Relaxed structures from a DFT study of Cl at the Σ13 (320)[001] symmetric tilt grain boundary in fcc Cu

They can include metastable forms and reference structures, such as a clean host or a free molecule. Learned potentials proposed many of the starting structures, and made any amorphous part.

A slab (ClCu150), relaxed in r2SCAN with the first 24 atoms held:
151
Lattice="5.3635 6.4461 0 -5.3635 6.4461 0 0 0 37.28" pbc="T T F"
Cu 0.001 3.443 16.398
Cu -1.787 9.889 16.398
Cu 1.788 9.889 16.398
Cu 0.001 1.024 16.873
Cu -1.787 7.47 16.873
Cu 1.788 7.47 16.873
Cu -1.787 4.942 17.011
Cu 1.788 4.942 17.011
Cu 0.001 11.388 17.011
Cu -1.787 2.52 18.138
Cu 1.788 2.519 18.138
Cu -3.575 6.287 18.144
Cu 0.001 6.287 18.144
Cu 3.576 6.287 18.144
Cu 0.001 8.966 18.138
Cu -1.787 4.937 19.281
Cu 1.788 4.937 19.281
Cu 0.001 11.383 19.281
Cu 0.001 1.023 19.424
Cu -1.787 7.469 19.424
Cu 1.788 7.469 19.424
Cu 0.001 3.444 19.907
Cu -1.787 9.89 19.907
Cu 1.788 9.89 19.907
Cu 0.002 1.496 6.51
Cu -1.786 7.942 6.51
Cu 1.79 7.942 6.511
Cu -1.786 5.474 6.94
Cu 1.79 5.474 6.94
Cu 0.002 11.92 6.94
Cu -1.786 2.986 7.36
Cu 1.79 2.986 7.36
Cu 0.002 9.432 7.36
Cu -3.574 6.944 7.829
Cu 0.002 6.944 7.829
Cu 3.578 6.944 7.83
Cu -3.574 4.455 8.282
Cu 0.002 4.455 8.282
Cu 3.578 4.455 8.282
Cu 0.002 2.005 8.866
Cu -1.786 8.451 8.867
Cu 1.79 8.451 8.867
Cu -1.786 5.961 9.347
Cu 1.79 5.961 9.347
Cu 0.002 12.407 9.347
Cu -1.786 3.484 9.825
Cu 1.789 3.485 9.825
Cu 0.002 9.931 9.825
Cu -3.574 7.449 10.347
Cu 0.001 7.449 10.347
Cu 3.577 7.449 10.348
Cu -3.574 4.962 10.798
Cu 0.001 4.962 10.798
Cu 3.577 4.962 10.798
Cu 0.001 2.487 11.334
Cu -1.787 8.933 11.333
Cu 1.789 8.933 11.334
Cu 0.001 0.013 11.823
Cu -1.787 6.459 11.824
Cu 1.789 6.459 11.824
Cu -1.787 3.963 12.285
Cu 1.789 3.963 12.284
Cu 0.001 10.409 12.285
Cu -3.575 7.951 12.85
Cu 0.001 7.95 12.85
Cu 3.577 7.95 12.85
Cu -3.575 5.461 13.26
Cu 0.001 5.461 13.26
Cu 3.577 5.461 13.26
Cu 0.001 2.972 13.834
Cu -1.787 9.418 13.834
Cu 1.789 9.418 13.834
Cu 0.001 0.526 14.32
Cu -1.787 6.972 14.32
Cu 1.789 6.972 14.32
Cu -1.787 4.441 14.703
Cu 1.789 4.44 14.703
Cu 0.001 10.886 14.703
Cu -3.575 8.464 15.411
Cu 0 8.463 15.411
Cu 3.576 8.463 15.411
Cu -3.575 5.968 15.692
Cu 0.001 5.968 15.692
Cu 3.576 5.968 15.692
Cu -3.575 5.969 20.596
Cu 0.001 5.969 20.596
Cu 3.576 5.969 20.597
Cu -3.575 8.464 20.884
Cu 0.001 8.464 20.884
Cu 3.576 8.465 20.884
Cu -1.786 4.444 21.595
Cu 1.79 4.444 21.592
Cu 0 10.89 21.592
Cu 0.001 0.53 21.971
Cu -1.787 6.976 21.972
Cu 1.79 6.976 21.971
Cu 0.001 2.976 22.458
Cu -1.787 9.421 22.46
Cu 1.79 9.423 22.458
Cu -3.576 5.465 23.028
Cu 0.003 5.466 23.028
Cu 3.577 5.465 23.033
Cu -3.575 7.955 23.444
Cu 0.003 7.956 23.444
Cu 3.577 7.955 23.445
Cu -1.786 3.97 24.019
Cu 1.79 3.969 24.015
Cu 0 10.415 24.015
Cu -0.002 0.019 24.468
Cu -1.786 6.464 24.466
Cu 1.793 6.466 24.468
Cu 0 2.493 24.956
Cu -1.787 8.937 24.958
Cu 1.791 8.939 24.956
Cu -3.577 4.97 25.488
Cu 0.005 4.97 25.488
Cu 3.577 4.966 25.502
Cu -3.577 7.458 25.944
Cu 0.005 7.458 25.944
Cu 3.577 7.458 25.958
Cu -1.786 3.483 26.486
Cu 1.794 3.484 26.479
Cu -0.003 9.93 26.479
Cu -1.785 5.968 26.949
Cu 1.799 5.969 26.949
Cu -0.008 12.415 26.949
Cu 0.005 2.012 27.434
Cu -1.785 8.454 27.433
Cu 1.787 8.459 27.434
Cu -3.575 4.478 27.948
Cu 0.005 4.477 27.949
Cu 3.578 4.47 28.001
Cu -3.574 6.981 28.41
Cu 0.004 6.981 28.41
Cu 3.578 6.977 28.456
Cu -1.785 2.983 28.998
Cu 1.806 2.989 28.998
Cu -0.012 9.436 28.998
Cu 1.79 5.482 29.434
Cu 0.003 11.929 29.434
Cu -1.785 5.469 29.458
Cu 0.002 1.527 29.898
Cu -1.784 7.96 29.897
Cu 1.79 7.974 29.898
Cu 0.006 4.004 30.342
Cu 1.788 10.451 30.342
Cu -1.784 10.411 30.475
Cu -3.569 6.487 30.76
Cu 0 6.486 30.761
Cu 3.577 6.508 30.857
Cl 3.583 4.989 32.497

A slab (ClCu149), relaxed in r2SCAN with the first 24 atoms held:
150
Lattice="5.3635 6.4461 0 -5.3635 6.4461 0 0 0 37.28" pbc="T T F"
Cu 0.001 3.443 16.398
Cu -1.787 9.889 16.398
Cu 1.788 9.889 16.398
Cu 0.001 1.024 16.873
Cu -1.787 7.47 16.873
Cu 1.788 7.47 16.873
Cu -1.787 4.942 17.011
Cu 1.788 4.942 17.011
Cu 0.001 11.388 17.011
Cu -1.787 2.52 18.138
Cu 1.788 2.519 18.138
Cu -3.575 6.287 18.144
Cu 0.001 6.287 18.144
Cu 3.576 6.287 18.144
Cu 0.001 8.966 18.138
Cu -1.787 4.937 19.281
Cu 1.788 4.937 19.281
Cu 0.001 11.383 19.281
Cu 0.001 1.023 19.424
Cu -1.787 7.469 19.424
Cu 1.788 7.469 19.424
Cu 0.001 3.444 19.907
Cu -1.787 9.89 19.907
Cu 1.788 9.89 19.907
Cl 0.003 8.496 5.059
Cu 0.002 1.584 6.526
Cu -1.653 7.997 6.485
Cu 1.658 7.996 6.484
Cu 0.001 12.037 6.945
Cu -1.79 5.469 6.973
Cu 1.794 5.469 6.973
Cu -1.832 2.992 7.387
Cu 1.836 2.992 7.388
Cu -3.52 6.991 7.793
Cu 3.524 6.991 7.793
Cu 0.002 6.9 7.949
Cu 0.002 4.42 8.282
Cu -3.615 4.463 8.293
Cu 3.619 4.463 8.294
Cu 0.002 2.004 8.881
Cu -1.767 8.449 8.868
Cu 1.771 8.449 8.868
Cu 0.002 12.419 9.327
Cu -1.805 5.961 9.358
Cu 1.808 5.961 9.359
Cu -1.803 3.485 9.829
Cu 1.806 3.485 9.829
Cu 0.002 9.92 9.789
Cu -3.579 7.452 10.359
Cu 0.002 7.457 10.373
Cu 3.582 7.451 10.359
Cu -3.591 4.965 10.795
Cu 0.001 4.961 10.793
Cu 3.595 4.965 10.795
Cu 0.001 2.493 11.334
Cu -1.782 8.933 11.337
Cu 1.785 8.933 11.337
Cu 0.001 0.015 11.827
Cu -1.791 6.457 11.826
Cu 1.793 6.457 11.826
Cu -1.792 3.966 12.281
Cu 1.793 3.966 12.282
Cu 0.001 10.411 12.28
Cu 0.001 7.949 12.864
Cu -3.576 7.954 12.855
Cu 3.578 7.954 12.856
Cu -3.576 5.461 13.263
Cu 0.001 5.459 13.26
Cu 3.578 5.461 13.263
Cu 0.001 2.975 13.831
Cu -1.785 9.419 13.833
Cu 1.787 9.418 13.834
Cu 0.001 0.526 14.322
Cu -1.789 6.972 14.319
Cu 1.791 6.972 14.319
Cu -1.787 4.44 14.703
Cu 1.79 4.44 14.703
Cu 0.001 10.886 14.702
Cu -3.575 8.465 15.412
Cu 0 8.463 15.415
Cu 3.577 8.465 15.413
Cu -3.575 5.968 15.693
Cu 0.001 5.968 15.692
Cu 3.577 5.967 15.694
Cu -3.575 5.968 20.596
Cu 0.001 5.967 20.597
Cu 3.577 5.968 20.596
Cu -3.575 8.463 20.883
Cu 0.001 8.462 20.885
Cu 3.576 8.463 20.882
Cu -1.787 4.441 21.593
Cu 1.789 4.441 21.592
Cu 0.001 10.888 21.593
Cu 0.001 0.527 21.972
Cu -1.787 6.972 21.971
Cu 1.789 6.972 21.971
Cu 0.001 2.972 22.46
Cu -1.787 9.418 22.46
Cu 1.789 9.418 22.459
Cu -3.574 5.462 23.027
Cu 0.001 5.461 23.027
Cu 3.577 5.462 23.027
Cu -3.574 7.951 23.443
Cu 0.002 7.95 23.444
Cu 3.577 7.951 23.443
Cu -1.787 3.963 24.015
Cu 1.789 3.963 24.015
Cu 0.001 10.409 24.015
Cu 0.001 0.013 24.468
Cu -1.787 6.459 24.468
Cu 1.789 6.459 24.468
Cu 0.001 2.485 24.959
Cu -1.787 8.932 24.959
Cu 1.789 8.931 24.959
Cu -3.575 4.963 25.486
Cu 0.001 4.963 25.486
Cu 3.577 4.963 25.486
Cu -3.574 7.452 25.945
Cu 0.001 7.452 25.946
Cu 3.577 7.451 25.945
Cu -1.786 3.475 26.481
Cu 1.789 3.475 26.481
Cu 0.001 9.922 26.482
Cu -1.786 5.96 26.952
Cu 1.789 5.96 26.952
Cu 0.002 12.406 26.952
Cu 0.002 2.001 27.441
Cu -1.786 8.448 27.441
Cu 1.79 8.448 27.441
Cu -3.573 4.472 27.949
Cu 0.002 4.472 27.949
Cu 3.578 4.472 27.949
Cu -3.573 6.969 28.415
Cu 0.002 6.969 28.415
Cu 3.578 6.969 28.414
Cu -1.785 2.972 28.998
Cu 1.79 2.972 28.998
Cu 0.003 9.418 28.999
Cu -1.786 5.458 29.463
Cu 1.79 5.458 29.463
Cu 0.003 11.904 29.463
Cu 0.003 1.505 29.914
Cu -1.785 7.951 29.915
Cu 1.79 7.951 29.915
Cu 0.002 3.987 30.351
Cu -1.785 10.433 30.351
Cu 1.791 10.433 30.352
Cu -3.573 6.466 30.771
Cu 0.002 6.466 30.77
Cu 3.579 6.466 30.77

A slab (ClCu149), relaxed in r2SCAN with the first 24 atoms held:
150
Lattice="5.3635 6.4461 0 -5.3635 6.4461 0 0 0 37.28" pbc="T T F"
Cu 0.001 3.443 16.398
Cu -1.787 9.889 16.398
Cu 1.788 9.889 16.398
Cu 0.001 1.024 16.873
Cu -1.787 7.47 16.873
Cu 1.788 7.47 16.873
Cu -1.787 4.942 17.011
Cu 1.788 4.942 17.011
Cu 0.001 11.388 17.011
Cu -1.787 2.52 18.138
Cu 1.788 2.519 18.138
Cu -3.575 6.287 18.144
Cu 0.001 6.287 18.144
Cu 3.576 6.287 18.144
Cu 0.001 8.966 18.138
Cu -1.787 4.937 19.281
Cu 1.788 4.937 19.281
Cu 0.001 11.383 19.281
Cu 0.001 1.023 19.424
Cu -1.787 7.469 19.424
Cu 1.788 7.469 19.424
Cu 0.001 3.444 19.907
Cu -1.787 9.89 19.907
Cu 1.788 9.89 19.907
Cu 0.002 1.495 6.512
Cu -1.786 7.942 6.512
Cu 1.79 7.941 6.512
Cu -1.786 5.473 6.941
Cu 1.789 5.474 6.943
Cu 0.002 11.919 6.942
Cu -1.786 2.985 7.361
Cu 1.79 2.985 7.362
Cu 0.002 9.431 7.361
Cu -3.573 6.943 7.831
Cu 0.002 6.943 7.831
Cu 3.577 6.943 7.83
Cu -3.573 4.455 8.283
Cu 0.002 4.455 8.284
Cu 3.578 4.455 8.283
Cu 0.002 2.005 8.868
Cu -1.786 8.451 8.868
Cu 1.79 8.451 8.868
Cu -1.786 5.961 9.348
Cu 1.79 5.96 9.349
Cu 0.002 12.407 9.348
Cu -1.786 3.484 9.826
Cu 1.789 3.484 9.826
Cu 0.002 9.931 9.825
Cu -3.574 7.449 10.348
Cu 0.001 7.449 10.349
Cu 3.577 7.449 10.348
Cu -3.574 4.962 10.799
Cu 0.001 4.962 10.8
Cu 3.577 4.962 10.799
Cu 0.001 2.486 11.335
Cu -1.787 8.933 11.335
Cu 1.789 8.932 11.334
Cu 0.001 0.012 11.824
Cu -1.787 6.458 11.824
Cu 1.789 6.458 11.825
Cu -1.787 3.963 12.285
Cu 1.789 3.963 12.285
Cu 0.001 10.409 12.285
Cu -3.575 7.95 12.851
Cu 0.001 7.951 12.852
Cu 3.577 7.95 12.851
Cu -3.574 5.46 13.26
Cu 0.001 5.461 13.261
Cu 3.577 5.461 13.261
Cu 0.001 2.971 13.835
Cu -1.787 9.418 13.835
Cu 1.789 9.417 13.834
Cu 0.001 0.526 14.32
Cu -1.787 6.973 14.319
Cu 1.789 6.972 14.32
Cu -1.786 4.44 14.703
Cu 1.789 4.441 14.703
Cu 0.001 10.886 14.703
Cu -3.575 8.464 15.412
Cu 0.001 8.463 15.413
Cu 3.576 8.463 15.412
Cu -3.575 5.968 15.692
Cu 0 5.968 15.693
Cu 3.577 5.968 15.693
Cu -3.574 5.968 20.598
Cu 0 5.967 20.598
Cu 3.577 5.968 20.596
Cu -3.574 8.463 20.885
Cu 0.001 8.463 20.883
Cu 3.576 8.462 20.885
Cu -1.788 4.44 21.591
Cu 1.79 4.44 21.593
Cu 0.002 10.889 21.591
Cu 0.001 0.527 21.972
Cu -1.786 6.973 21.972
Cu 1.788 6.973 21.971
Cu 0.001 2.972 22.457
Cu -1.785 9.419 22.46
Cu 1.788 9.418 22.462
Cu -3.572 5.461 23.034
Cu 0 5.458 23.031
Cu 3.578 5.462 23.027
Cu -3.572 7.95 23.446
Cu 0.001 7.951 23.446
Cu 3.575 7.95 23.446
Cu -1.787 3.962 24.012
Cu 1.789 3.963 24.016
Cu 0.003 10.412 24.011
Cu 0.004 0.014 24.467
Cu -1.785 6.459 24.468
Cu 1.785 6.457 24.465
Cu 0.002 2.484 24.949
Cu -1.786 8.934 24.958
Cu 1.787 8.931 24.961
Cu -3.57 4.962 25.501
Cu -0.002 4.959 25.493
Cu 3.576 4.966 25.485
Cu 3.573 7.449 25.944
Cu -3.567 7.449 25.954
Cu -0.002 7.448 25.952
Cu -1.79 3.472 26.476
Cu 1.788 3.473 26.483
Cu 0.006 9.926 26.472
Cu 0.011 12.407 26.944
Cu -1.785 5.96 26.954
Cu 1.778 5.961 26.95
Cu 0 2 27.42
Cu -1.772 8.445 27.437
Cu 1.777 8.44 27.436
Cu 3.578 4.469 27.936
Cu -3.57 4.46 27.992
Cu 0 4.476 27.961
Cu -3.568 6.962 28.446
Cu 3.573 6.965 28.403
Cu 0 6.951 28.481
Cu -1.798 2.976 28.984
Cu 1.79 2.977 28.984
Cu 0.017 9.423 28.992
Cu -1.757 5.479 29.429
Cu 0.003 11.905 29.42
Cu 1.759 5.472 29.457
Cu 0.007 1.503 29.88
Cu 1.793 7.944 29.869
Cu -1.793 7.967 29.868
Cu 0.002 3.955 30.317
Cu -1.797 10.449 30.326
Cu 1.806 10.401 30.456
Cu 3.588 6.468 30.74
Cu -3.586 6.492 30.834
Cl -3.422 4.992 32.468
